Relaxed structures: In0.9375Ga0.0625As/In0.8125Al0.1875P on In0.75Al0.25As(001)

Each layer is strained to the substrate's lattice, and an alloy is one quasirandom cell.

Bulk In0.8125Al0.1875P, strained in its (001) plane (In0.8125Al0.1875P), relaxed in r2SCAN+rVV10:
{"group": "C2", "cell": {"a": 11.962, "b": 11.962, "c": 11.19, "beta": 90.0}, "sites": [["Al", "2a", 0, 0.7458, 0], ["Al", "4c", 0.0002, 0.5021, 0.2473], ["In", "2a", 0, 0.2547, 0], ["In", "2b", 0, 0.2548, 0.5], ["In", "2b", 0, 0.7454, 0.5], ["In", "4c", 0.0002, 0.9975, 0.2473], ["In", "4c", 0.2456, 0.5002, 0.5007], ["In", "4c", 0.2457, 0.5, 0.9998], ["In", "4c", 0.2478, 0.7498, 0.7522], ["In", "4c", 0.248, 0.75, 0.247], ["P", "4c", 0.1126, 0.625, 0.8749], ["P", "4c", 0.1189, 0.6188, 0.3668], ["P", "4c", 0.1192, 0.3812, 0.133], ["P", "4c", 0.1195, 0.3819, 0.636], ["P", "4c", 0.1197, 0.868, 0.1145], ["P", "4c", 0.1253, 0.1254, 0.8778], ["P", "4c", 0.1257, 0.8745, 0.6224], ["P", "4c", 0.1259, 0.1251, 0.3747]]}

A superlattice of the two layers (5 Al, 24 As, 1 Ga, 42 In and 24 P atoms), relaxed in r2SCAN:
96
Lattice="8.4584 0 0 0 8.4584 0 0 0 35.2322" pbc="T T T"
In 8.438 8.435 0.723
In 8.437 4.249 0.763
In 4.249 4.253 0.773
In 4.249 8.436 0.772
As 6.357 0.001 2.315
As 2.111 4.238 2.296
As 6.347 4.227 2.332
As 2.101 8.449 2.281
In 2.11 6.347 3.845
In 2.11 2.111 3.853
In 6.348 2.11 3.864
In 6.349 6.347 3.856
As 4.238 2.112 5.416
As 8.45 2.113 5.424
As 0.002 6.345 5.395
As 4.228 6.347 5.386
In 4.251 4.248 6.952
In 8.438 4.247 6.957
In 4.25 8.44 6.954
In 8.438 8.44 6.958
As 2.116 0 8.463
As 2.115 4.229 8.465
As 6.345 4.327 8.553
As 6.344 8.361 8.551
In 2.113 2.113 10
In 6.346 2.113 9.998
In 2.113 6.346 10.001
Ga 6.346 6.346 9.998
As 4.328 6.346 11.44
As 0 2.106 11.541
As 4.23 2.113 11.53
As 8.36 6.353 11.451
In 4.248 4.251 13.032
In 8.441 4.251 13.035
In 4.248 8.437 13.039
In 8.44 8.437 13.07
As 6.325 0.001 14.626
As 2.116 4.238 14.564
As 6.343 4.228 14.595
As 2.133 8.45 14.596
In 2.141 2.13 16.149
In 2.14 6.33 16.137
In 6.319 6.329 16.147
In 6.319 2.129 16.157
As 0.002 6.36 17.638
As 8.45 2.098 17.673
As 4.227 6.238 17.724
As 4.24 2.221 17.759
In 8.437 4.248 19.165
Al 4.246 4.252 19.18
In 4.247 8.439 19.171
In 8.433 8.438 19.223
P 2.217 4.232 20.46
P 2.135 0 20.597
P 6.238 4.336 20.551
P 6.314 8.352 20.686
In 2.159 2.156 21.961
In 6.302 2.151 21.96
In 2.154 6.305 21.963
Al 6.303 6.307 21.963
P 8.354 6.328 23.239
P 0.001 2.122 23.326
P 4.334 6.236 23.365
P 4.231 2.219 23.454
Al 4.249 4.245 24.732
In 8.441 4.246 24.725
In 4.246 8.437 24.738
In 8.439 8.435 24.728
P 2.221 4.241 26.036
P 6.238 4.228 26.067
P 6.334 0.001 26.191
P 2.123 8.452 26.158
In 2.158 2.158 27.56
In 6.306 2.156 27.568
In 2.156 6.305 27.552
In 6.303 6.302 27.56
P 0.001 6.323 28.923
P 8.452 2.133 28.956
P 4.242 2.222 29.089
P 4.228 6.237 29.058
Al 4.245 4.249 30.403
In 8.438 4.247 30.393
In 4.248 8.442 30.398
In 8.436 8.439 30.359
P 2.217 4.232 31.688
P 2.104 0.001 31.769
P 6.239 4.334 31.776
P 6.351 8.355 31.857
In 2.133 2.138 33.158
In 6.326 2.135 33.157
In 2.131 6.323 33.158
Al 6.326 6.326 33.155
P 4.336 6.345 34.514
P 8.352 6.319 34.473
P -0.001 2.134 34.565
P 4.23 2.113 34.608
